Relaxed crystal structures

(SOF3)(PF6) (Pnma), relaxed in r2SCAN+rVV10:
{"group": "Pnma", "cell": {"a": 10.28, "b": 6.943, "c": 8.285}, "sites": [["P", "4c", 0.009, 0.25, 0.1938], ["S", "4c", 0.3167, 0.25, 0.8419], ["O", "4c", 0.2345, 0.25, 0.7101], ["F", "4c", 0.0215, 0.25, 0.3903], ["F", "4c", 0.4583, 0.25, 0.8096], ["F", "4c", 0.5018, 0.25, 0.4993], ["F", "8d", 0.1002, 0.5854, 0.7948], ["F", "8d", 0.1219, 0.0858, 0.1865], ["F", "8d", 0.1963, 0.5861, 0.4557]]}

(SeOF3)(PF6) (Pnma), relaxed in r2SCAN+rVV10:
{"group": "Pnma", "cell": {"a": 10.613, "b": 6.697, "c": 8.429}, "sites": [["P", "4c", 0.0049, 0.25, 0.1911], ["Se", "4c", 0.3247, 0.25, 0.8272], ["O", "4c", 0.2363, 0.25, 0.6799], ["F", "4c", 0.014, 0.25, 0.3828], ["F", "4c", 0.4797, 0.25, 0.8138], ["F", "4c", 0.5048, 0.25, 0.4982], ["F", "8d", 0.1, 0.5793, 0.8027], ["F", "8d", 0.1167, 0.0791, 0.1875], ["F", "8d", 0.1944, 0.5679, 0.458]]}

(SeOF3)(AsF6) (Pnma), relaxed in r2SCAN+rVV10:
{"group": "Pnma", "cell": {"a": 10.819, "b": 6.846, "c": 8.599}, "sites": [["As", "4c", 0.0058, 0.25, 0.1935], ["Se", "4c", 0.322, 0.25, 0.825], ["O", "4c", 0.2339, 0.25, 0.6821], ["F", "4c", 0.0169, 0.25, 0.3952], ["F", "4c", 0.4741, 0.25, 0.8104], ["F", "4c", 0.5053, 0.25, 0.5067], ["F", "8d", 0.1053, 0.5701, 0.7987], ["F", "8d", 0.1232, 0.0705, 0.1885], ["F", "8d", 0.1954, 0.5725, 0.4544]]}

SbSOF9 (Pnma), relaxed in r2SCAN+rVV10:
{"group": "Pnma", "cell": {"a": 10.749, "b": 7.451, "c": 8.726}, "sites": [["Sb", "4c", 0.015, 0.25, 0.1922], ["S", "4c", 0.3044, 0.25, 0.8438], ["O", "4c", 0.2229, 0.25, 0.7216], ["F", "4c", 0.0088, 0.25, 0.4101], ["F", "4c", 0.439, 0.25, 0.8063], ["F", "4c", 0.533, 0.25, 0.5231], ["F", "8d", 0.1079, 0.5705, 0.8132], ["F", "8d", 0.14, 0.0698, 0.2017], ["F", "8d", 0.2042, 0.5979, 0.4533]]}

(SOF3)(PF6) (Pnma), relaxed in HSE06+D3:
{"group": "Pnma", "cell": {"a": 10.531, "b": 7.128, "c": 8.413}, "sites": [["P", "4c", 0.0102, 0.25, 0.1981], ["S", "4c", 0.3133, 0.25, 0.8406], ["O", "4c", 0.2342, 0.25, 0.7107], ["F", "4c", 0.022, 0.25, 0.3907], ["F", "4c", 0.4505, 0.25, 0.8091], ["F", "4c", 0.5026, 0.25, 0.4915], ["F", "8d", 0.0962, 0.5901, 0.7908], ["F", "8d", 0.1198, 0.0906, 0.1907], ["F", "8d", 0.2, 0.5911, 0.4513]]}

(SeOF3)(PF6) (Pnma), relaxed in HSE06+D3:
{"group": "Pnma", "cell": {"a": 10.832, "b": 6.816, "c": 8.656}, "sites": [["P", "4c", 0.0083, 0.25, 0.1947], ["Se", "4c", 0.3213, 0.25, 0.8291], ["O", "4c", 0.2376, 0.25, 0.6842], ["F", "4c", 0.0135, 0.25, 0.3811], ["F", "4c", 0.4719, 0.25, 0.8157], ["F", "4c", 0.5106, 0.25, 0.4891], ["F", "8d", 0.0944, 0.5828, 0.8019], ["F", "8d", 0.1169, 0.0827, 0.1943], ["F", "8d", 0.1981, 0.5716, 0.4541]]}

SeF6 (Im-3m), relaxed in r2SCAN+rVV10:
{"group": "Im-3m", "cell": {"a": 5.953}, "sites": [["Se", "2a", 0, 0, 0], ["F", "12e", 0.2857, 0, 0]]}
